Relaxed structures: I4/mmm VNi3(001) on I41md TaAs(001)

1 cell of VNi3(001) on 1 of TaAs(001), with [010] along [010]; the film is strained by −1.3% and −1.3% in the plane and +1.4% along its normal. The learned potential PET-MAD placed the film on the substrate, for up to three pairs of terminations. DFT then relaxed up to 6 Å on each side of the interface, with the rest of the substrate held and the rest of the film rigid, and the same atoms of each slab alone.

The interface (4 As, 12 Ni, 4 Ta and 4 V atoms), relaxed in r2SCAN+rVV10:
24
Lattice="3.4374 0 0 0 3.4374 0 0 0 38.4" pbc="T T F"
As 0.003 1.709 7.098
Ta 1.725 3.426 8.056
As 0.004 3.435 10.06
Ta 1.722 1.717 11.043
As 1.719 3.436 12.984
Ta 0.001 1.718 13.94
As 1.719 1.72 15.905
Ta 0 0.001 16.917
Ni 1.715 0.003 18.9
Ni 3.434 1.721 18.871
V 1.714 1.722 20.626
Ni 3.434 0.003 20.663
Ni 1.714 0.003 22.443
Ni 3.433 1.722 22.441
V 3.433 0.003 24.234
Ni 1.714 1.722 24.234
Ni 1.714 0.003 26.037
Ni 3.433 1.722 26.037
Ni 3.434 0.005 27.827
V 1.712 1.722 27.817
Ni 1.714 0.003 29.632
Ni 3.434 1.723 29.632
V 3.434 0.005 31.426
Ni 1.715 1.723 31.366

The strained slab of I4/mmm VNi3(001) alone (12 Ni and 4 V atoms), relaxed in r2SCAN+rVV10:
16
Lattice="3.4374 0 0 0 3.4374 0 0 0 25.6" pbc="T T F"
Ni 1.709 0.006 6.552
Ni 3.428 1.725 6.552
Ni 3.428 0.006 8.218
V 1.709 1.725 8.254
Ni 1.709 0.006 10.052
Ni 3.427 1.725 10.052
V 3.427 0.006 11.838
Ni 1.709 1.725 11.838
Ni 1.709 0.006 13.64
Ni 3.427 1.725 13.64
Ni 3.428 0.008 15.431
V 1.707 1.725 15.42
Ni 1.709 0.006 17.236
Ni 3.428 1.725 17.236
V 3.429 0.008 19.03
Ni 1.71 1.726 18.97

The interface (4 As, 12 Ni, 4 Ta and 4 V atoms), relaxed in r2SCAN+rVV10:
24
Lattice="3.4374 0 0 0 3.4374 0 0 0 38.4" pbc="T T F"
As 0.003 1.709 7.082
Ta 1.725 3.426 8.04
As 0.004 3.435 10.044
Ta 1.722 1.717 11.027
As 1.717 3.437 12.966
Ta 3.435 1.718 13.932
As 1.716 1.722 15.894
Ta 3.434 0.004 16.805
Ni 1.704 0.007 18.962
V 3.42 1.725 18.975
Ni 1.701 1.726 20.75
Ni 3.421 0.007 20.764
V 1.701 0.008 22.573
Ni 3.42 1.726 22.555
Ni 3.419 0.008 24.362
Ni 1.701 1.726 24.362
Ni 1.701 0.008 26.165
V 3.419 1.726 26.165
Ni 3.42 0.008 27.943
Ni 1.701 1.726 27.943
Ni 3.419 1.727 29.748
V 1.701 0.008 29.757
Ni 3.421 0.009 31.433
Ni 1.702 1.727 31.433

The strained slab of I4/mmm VNi3(001) alone (12 Ni and 4 V atoms), relaxed in r2SCAN+rVV10:
16
Lattice="3.4374 0 0 0 3.4374 0 0 0 25.6" pbc="T T F"
V 3.412 1.729 6.542
Ni 1.692 0.01 6.638
Ni 3.411 0.01 8.354
Ni 1.692 1.729 8.354
V 1.691 0.01 10.177
Ni 3.412 1.729 10.159
Ni 3.411 0.01 11.959
Ni 1.692 1.729 11.959
Ni 1.692 0.01 13.762
V 3.411 1.729 13.762
Ni 3.412 0.01 15.54
Ni 1.693 1.728 15.54
Ni 3.41 1.729 17.345
V 1.692 0.01 17.354
Ni 3.413 0.011 19.03
Ni 1.694 1.729 19.031
